Relaxed structures from a DFT study of a regular Si-O bond near the interface of Al2O3 on Si(001)

They can include metastable forms and reference structures, such as a clean host or a free molecule. Learned potentials proposed many of the starting structures, and made any amorphous part.

A reaction's end (Al54H6O93Si104), relaxed in HSE06:
257
Lattice="10.8885 0 0 0 10.8885 0 0.0498 0.3116 31.9149" pbc="T T T"
O 1.422 4.229 0.088
O 4.015 7.091 0.132
Si 0.218 5.291 0.547
Si 5.093 5.925 0.539
Si 5.996 10.425 0.51
Si 8.366 2.582 0.556
Si 10.689 0.459 0.687
Si 2.541 3.183 0.728
Si 3.022 8.249 0.734
Si 7.726 8.767 0.67
Si 6.86 1.339 1.847
Si 1.367 6.957 1.826
Si 9.545 4.168 1.893
Si 6.787 6.977 1.857
Si 9.488 9.709 1.895
Si 1.413 1.552 1.99
Si 4.099 4.341 1.99
Si 4.297 9.679 2.009
Si 2.833 0.156 3.248
Si 5.51 2.841 3.158
Si 8.189 5.596 3.177
Si 0.025 8.321 3.184
Si 10.879 2.864 3.341
Si 2.702 5.66 3.321
Si 8.2 0.144 3.356
Si 5.529 8.275 3.385
Si 4.15 1.543 4.606
Si 6.846 4.219 4.555
Si 9.548 6.964 4.569
Si 1.41 9.675 4.562
Si 9.553 1.507 4.697
Si 1.375 4.252 4.653
Si 4.096 6.963 4.683
Si 6.874 9.649 4.712
Si 0.065 0.131 5.97
Si 5.485 0.165 5.994
Si 2.765 2.88 5.971
Si 8.184 2.897 5.99
Si 0.015 5.621 5.978
Si 5.484 5.566 5.955
Si 2.741 8.341 5.99
Si 8.239 8.291 6.018
Si 1.409 1.504 7.335
Si 4.127 4.232 7.329
Si 9.555 4.252 7.344
Si 6.842 6.928 7.338
Si 1.393 6.971 7.346
Si 4.109 9.69 7.347
Si 9.603 9.673 7.345
Si 6.844 1.525 7.36
Si 2.753 0.147 8.71
Si 8.234 0.152 8.691
Si 0.031 2.868 8.686
Si 5.474 2.89 8.7
Si 2.774 5.597 8.682
Si 8.206 5.597 8.714
Si 0.053 8.332 8.714
Si 5.482 8.312 8.686
Si 4.118 1.517 10.036
Si 1.402 4.234 10.03
Si 6.867 9.673 10.037
Si 9.571 1.512 10.085
Si 6.847 4.235 10.065
Si 4.136 6.944 10.063
Si 9.566 6.987 10.05
Si 1.397 9.681 10.092
Si 5.523 0.186 11.358
Si 2.744 2.854 11.385
Si 8.176 2.864 11.434
Si 0.044 5.618 11.365
Si 5.536 5.616 11.439
Si 2.765 8.297 11.414
Si 8.212 8.325 11.434
Si 0.032 0.146 11.469
Si 4.164 4.181 12.691
Si 9.538 4.298 12.703
Si 4.188 9.69 12.661
Si 1.404 1.523 12.807
Si 6.828 1.495 12.831
Si 1.386 6.935 12.773
Si 6.906 6.969 12.85
Si 9.525 9.687 12.843
Si 10.842 2.947 14.048
Si 2.826 5.525 14.002
Si 2.859 10.991 14.048
Si 5.535 8.431 14.09
Si 5.448 2.87 14.17
Si 8.273 5.575 14.227
Si 10.883 8.277 14.152
Si 8.154 0.159 14.257
Si 4.159 6.98 15.249
Si 1.442 4.194 15.352
Si 1.444 9.67 15.352
Si 4.098 1.463 15.547
Si 9.497 1.664 15.507
Si 6.826 4.207 15.544
Si 9.61 6.949 15.673
Si 6.781 9.695 15.696
Si 0.459 0.601 16.386
Si 2.144 2.278 16.546
Si 5.711 5.944 16.644
Si 2.679 8.137 16.606
Si 0.525 5.807 16.751
Si 7.956 2.727 17.038
Si 8.002 8.131 17.009
Si 5.609 0.432 17.08
O 1.578 7.017 17.137
O 6.876 6.948 17.259
O 6.989 1.367 17.497
H 4.659 2.96 17.649
H 0.153 0.315 17.817
H 4.934 5.462 17.796
O 3.592 8.708 17.795
O 2.151 2.354 18.209
H 5.012 3.355 18.176
O 0.443 5.048 18.202
O 8.537 8.779 18.38
O 8.286 3.343 18.47
O 5.213 0.369 18.717
Al 1.056 3.626 19.245
Al 1.607 0.855 19.278
O 1.486 10.035 19.287
Al 7.032 0.889 19.401
Al 3.732 8.263 19.453
O 8.788 0.609 19.609
O 2.492 4.661 19.615
O 5.433 7.61 19.623
O 0.346 2.051 19.695
O 5.394 4.713 19.849
Al 1.157 6.045 19.752
O 7.917 5.605 19.864
Al 8.652 9.635 19.93
O 2.245 7.473 19.997
Al 7.653 3.768 20.148
Al 6.259 6.152 20.063
O 10.691 7.204 20.096
O 6.584 2.3 20.305
O 6.916 10.167 20.312
Al 4.448 0.217 20.398
Al 0.856 8.78 20.356
O 2.904 1.063 20.487
Al 9.836 1.592 20.636
Al 3.891 4.43 20.602
O 0.264 4.676 20.569
Al 9.123 6.624 20.704
O 4.287 9.412 20.681
O 10.169 9.621 20.814
Al 6.024 8.729 20.963
O 8.08 8.101 21.079
O 9.075 3.123 21.163
O 4.136 3.03 21.641
O 6.122 6.599 21.807
O 5.237 0.731 21.909
O 10.616 0.92 22.049
O 3.41 5.495 22.028
Al 2.814 1.899 22.051
Al 5.859 2.496 22.06
O 6.939 4.048 22.056
Al 10.442 4.432 22.145
O 1.378 9.196 22.116
O 9.089 5.685 22.232
O 1.535 3.112 22.382
Al 10.646 10.025 22.522
O 6.218 9.135 22.729
Al 4.666 6.461 22.767
O 7.37 1.665 22.903
Al 8.209 8.437 22.884
Al 6.671 10.927 22.902
Al 8.331 3.114 22.97
Al 2.176 4.637 22.992
O 0.723 5.597 23.057
Al 7.23 5.569 23.101
O 9.998 8.296 23.184
O 2.175 0.881 23.321
O 3.99 7.962 23.26
O 8.351 10.208 23.254
O 10.077 3.161 23.438
Al 2.431 8.757 23.41
Al 0.435 1.8 23.507
Al 10.909 6.985 23.948
O 5.302 2.727 23.972
O 5.494 5.561 23.999
O 7.66 7.145 23.959
O 10.751 10.811 24.247
O 7.969 4.346 24.307
Al 4.985 9.174 24.274
O 2.993 4.137 24.45
O 5.732 10.823 24.488
O 1.473 7.829 24.575
Al 4.76 4.196 24.713
O 3.202 9.748 24.718
Al 9.137 10.47 24.838
Al 2.149 0.433 25.078
Al 5.087 1.417 25.088
O 1.054 2.047 25.289
O 10.273 6.144 25.361
Al 8.884 5.06 25.592
Al 7.404 7.677 25.646
O 5.716 8.291 25.645
O 3.454 1.56 25.677
O 8.562 9.035 25.699
Al 2.341 3.132 25.853
O 8.545 0.586 26.189
Al 2.01 8.434 26.197
O 7.737 6.098 26.442
O 1.451 10.218 26.442
O 4.514 4.336 26.488
O 5.879 2 26.571
O 1.863 4.879 26.614
O 9.878 4.22 26.813
O 3.479 7.43 26.756
Al 0.286 5.743 26.924
Al 3.422 5.698 27.066
Al 7.359 1.36 27.19
O 0.809 7.516 27.182
Al 5.202 8.11 27.42
Al 8.235 9.753 27.355
O 2.774 2.867 27.718
Al 4.747 2.861 27.691
O 7.256 8.285 27.67
Al 0.424 10.859 27.751
O 9.946 9.725 27.944
Al 9.679 2.979 27.999
O 7.97 2.643 28.177
Al 7.628 6.587 28.166
O 7.064 10.88 28.23
O 10.627 1.522 28.332
O 5.666 6.538 28.259
O 4.702 9.42 28.386
O 9.443 6.893 28.536
Al 10.648 8.137 28.476
O 0.514 5.233 28.687
O 4.449 1.351 28.796
Al 1.916 4.2 28.792
O 3.337 5.269 28.838
O 1.808 10.952 28.944
Al 2.72 1.547 28.956
O 5.622 3.777 28.964
Al 5.467 10.745 29.136
O 7.973 5.226 29.289
Al 5.017 5.399 29.42
Al 7.306 3.637 29.536
Al 9.822 5.414 29.624
O 9.906 3.513 29.683
O 1.657 2.719 29.858
O 0.561 8.613 29.872
Al 10.873 2.089 30.173
Al 1.403 9.956 30.386
O 5.711 10.902 30.855
O 0.409 0.457 31.043
O 5.519 5.574 31.039
O 7.541 3.172 31.163
O 10.293 6.007 31.179
H 8.198 8.699 31.204
O 2.599 9.609 31.525
H 3.381 2.856 31.556
O 9.787 2 31.894

A reaction's end (Al54H6O93Si104), relaxed in HSE06:
257
Lattice="10.8885 0 0 0 10.8885 0 0.0498 0.3116 31.9149" pbc="T T T"
O 1.446 4.257 0.063
O 4.032 7.106 0.124
Si 0.232 5.306 0.533
Si 5.105 5.937 0.536
Si 6.005 10.444 0.507
Si 8.375 2.59 0.558
Si 10.697 0.461 0.694
Si 2.558 3.208 0.711
Si 3.037 8.262 0.724
Si 7.739 8.79 0.66
Si 6.868 1.355 1.848
Si 1.378 6.975 1.814
Si 6.802 6.997 1.841
Si 9.562 4.184 1.881
Si 9.494 9.723 1.901
Si 1.43 1.573 1.971
Si 4.107 4.361 1.988
Si 4.307 9.697 2
Si 2.849 0.183 3.235
Si 5.523 2.865 3.153
Si 8.208 5.621 3.159
Si 0.04 8.341 3.177
Si 0.01 2.885 3.326
Si 2.712 5.684 3.313
Si 8.21 0.166 3.357
Si 5.545 8.295 3.37
Si 6.863 4.252 4.536
Si 1.425 9.705 4.547
Si 4.162 1.569 4.597
Si 1.387 4.276 4.643
Si 9.561 6.988 4.559
Si 9.569 1.535 4.684
Si 4.11 6.99 4.669
Si 6.882 9.67 4.704
Si 5.503 5.598 5.938
Si 0.083 0.163 5.955
Si 5.498 0.192 5.982
Si 2.78 2.91 5.962
Si 8.203 2.936 5.968
Si 0.029 5.649 5.965
Si 8.254 8.318 6.007
Si 2.759 8.375 5.972
Si 1.423 1.536 7.325
Si 6.861 1.565 7.33
Si 4.147 4.266 7.309
Si 9.571 4.284 7.332
Si 1.409 7.006 7.323
Si 6.855 6.96 7.327
Si 4.119 9.724 7.335
Si 9.617 9.709 7.325
Si 2.765 0.181 8.703
Si 8.257 0.208 8.659
Si 0.05 2.906 8.675
Si 5.49 2.918 8.676
Si 2.797 5.639 8.655
Si 8.22 5.629 8.7
Si 0.071 8.369 8.688
Si 5.497 8.352 8.671
Si 4.131 1.558 10.022
Si 1.432 4.278 10.002
Si 6.863 4.255 10.041
Si 4.147 6.986 10.047
Si 9.584 7.03 10.022
Si 6.878 9.746 9.992
Si 9.592 1.551 10.078
Si 1.401 9.715 10.08
Si 5.538 0.234 11.346
Si 0.08 5.666 11.328
Si 2.764 2.901 11.371
Si 8.194 2.9 11.427
Si 5.545 5.636 11.397
Si 2.773 8.34 11.404
Si 8.235 8.414 11.365
Si 0.05 0.185 11.469
Si 4.184 9.75 12.647
Si 4.186 4.213 12.688
Si 9.584 4.346 12.657
Si 6.923 7.045 12.72
Si 6.837 1.537 12.832
Si 1.435 1.565 12.799
Si 1.401 6.973 12.768
Si 9.527 9.73 12.837
Si 10.857 2.981 14.027
Si 2.831 5.548 13.998
Si 5.514 8.405 14.003
Si 2.91 0.185 14.076
Si 8.349 5.755 14.07
Si 10.906 8.335 14.146
Si 5.494 2.937 14.183
Si 8.13 0.173 14.266
Si 4.138 7.024 15.246
Si 6.918 4.459 15.334
Si 1.452 9.748 15.34
Si 1.464 4.201 15.351
Si 9.462 1.734 15.48
Si 4.191 1.503 15.627
Si 6.722 9.601 15.629
Si 9.633 6.998 15.662
Si 0.447 0.677 16.373
H 6.686 2.17 16.543
Si 2.192 2.298 16.569
Si 5.719 5.975 16.595
Si 2.655 8.188 16.598
Si 0.535 5.818 16.736
Si 7.904 3.008 16.844
Si 7.99 8.118 17.019
O 1.572 7.046 17.114
Si 5.53 0.182 17.183
O 6.861 6.945 17.314
H 7.935 0.318 17.36
H 5.001 5.28 17.683
H 0.151 0.341 17.799
O 7.117 0.477 17.838
O 3.575 8.729 17.8
O 2.155 2.352 18.236
O 0.452 5.052 18.189
O 8.087 3.268 18.415
O 8.528 8.782 18.388
O 5.006 0.331 18.762
Al 1.041 3.608 19.241
Al 1.576 0.835 19.285
O 1.452 10.013 19.289
Al 3.707 8.24 19.45
Al 7.045 0.766 19.614
O 2.473 4.642 19.633
O 5.396 7.579 19.607
O 0.31 2.038 19.68
O 8.79 0.529 19.787
O 5.4 4.662 19.835
Al 1.138 6.019 19.755
O 7.898 5.56 19.865
Al 6.241 6.125 20.028
O 2.223 7.448 19.986
Al 8.646 9.544 20
Al 7.562 3.722 20.117
O 10.674 7.167 20.099
O 6.528 2.239 20.34
Al 0.849 8.748 20.369
O 6.883 10.06 20.412
Al 4.353 11.047 20.447
O 2.823 1.022 20.544
Al 3.889 4.39 20.594
O 0.223 4.651 20.558
Al 9.846 1.58 20.688
Al 9.123 6.548 20.713
O 4.235 9.343 20.736
O 10.176 9.554 20.86
Al 5.955 8.633 21.035
O 9.023 3.091 21.15
O 8.104 8.03 21.11
O 4.101 2.996 21.651
O 6.081 6.614 21.78
O 5.198 0.68 21.931
O 3.406 5.465 22.021
O 10.658 0.891 22.063
Al 2.758 1.893 22.075
Al 5.816 2.454 22.091
O 6.894 4.02 22.065
O 1.389 9.17 22.136
Al 10.448 4.388 22.159
O 9.076 5.628 22.248
O 1.491 3.116 22.389
Al 10.661 9.997 22.544
Al 4.649 6.429 22.772
O 6.185 9.089 22.783
O 7.342 1.626 22.909
Al 8.229 8.394 22.901
Al 6.646 10.879 22.915
Al 8.3 3.085 22.955
Al 2.171 4.623 22.994
Al 7.225 5.53 23.109
O 0.716 5.579 23.061
O 10.006 8.275 23.229
O 3.975 7.914 23.302
O 8.331 10.169 23.257
O 2.159 0.886 23.367
O 10.046 3.112 23.436
Al 2.431 8.73 23.435
Al 0.406 1.758 23.556
O 5.28 2.696 23.982
O 5.491 5.528 23.99
Al 10.915 6.959 23.973
O 7.653 7.106 23.964
O 7.954 4.309 24.316
Al 4.979 9.143 24.3
O 10.721 10.804 24.264
O 2.986 4.108 24.448
O 5.727 10.797 24.518
O 1.473 7.805 24.601
Al 4.749 4.171 24.72
O 3.203 9.735 24.73
Al 9.108 10.445 24.842
Al 2.159 0.42 25.112
Al 5.079 1.392 25.108
O 1.041 2.031 25.328
O 10.263 6.116 25.371
Al 8.872 5.031 25.598
O 3.452 1.55 25.715
Al 7.392 7.645 25.651
O 5.707 8.256 25.667
O 8.54 9.01 25.707
Al 2.325 3.13 25.872
O 8.531 0.562 26.197
Al 2.002 8.411 26.221
O 7.726 6.071 26.449
O 4.496 4.319 26.494
O 1.444 10.196 26.451
O 5.877 1.992 26.58
O 1.854 4.878 26.594
O 9.868 4.197 26.821
O 3.47 7.415 26.779
Al 0.278 5.721 26.934
Al 3.405 5.681 27.079
Al 7.352 1.342 27.198
O 0.799 7.496 27.197
Al 5.196 8.088 27.44
Al 8.221 9.731 27.364
Al 4.733 2.843 27.696
O 2.752 2.866 27.742
O 7.25 8.263 27.692
Al 0.409 10.842 27.754
O 9.934 9.704 27.948
Al 9.672 2.959 28.008
O 7.964 2.623 28.189
Al 7.621 6.565 28.173
O 7.052 10.861 28.234
O 10.615 1.502 28.345
O 5.659 6.514 28.266
O 4.695 9.4 28.404
O 9.44 6.866 28.534
Al 10.637 8.118 28.487
O 0.514 5.207 28.693
O 4.432 1.333 28.793
Al 1.911 4.18 28.844
O 3.327 5.255 28.854
O 1.794 10.935 28.944
Al 2.705 1.529 28.963
O 5.609 3.757 28.972
Al 5.457 10.732 29.141
O 7.966 5.206 29.296
Al 5.009 5.38 29.428
Al 7.295 3.62 29.54
Al 9.816 5.394 29.626
O 9.903 3.498 29.689
O 1.649 2.691 29.888
O 0.549 8.597 29.883
Al 10.86 2.069 30.183
Al 1.393 9.943 30.388
O 5.713 10.918 30.854
O 0.398 0.439 31.049
O 5.521 5.568 31.043
O 7.542 3.165 31.167
O 10.294 6.01 31.17
H 8.219 8.732 31.195
H 3.412 2.893 31.542
O 2.61 9.615 31.51
O 9.793 2 31.897
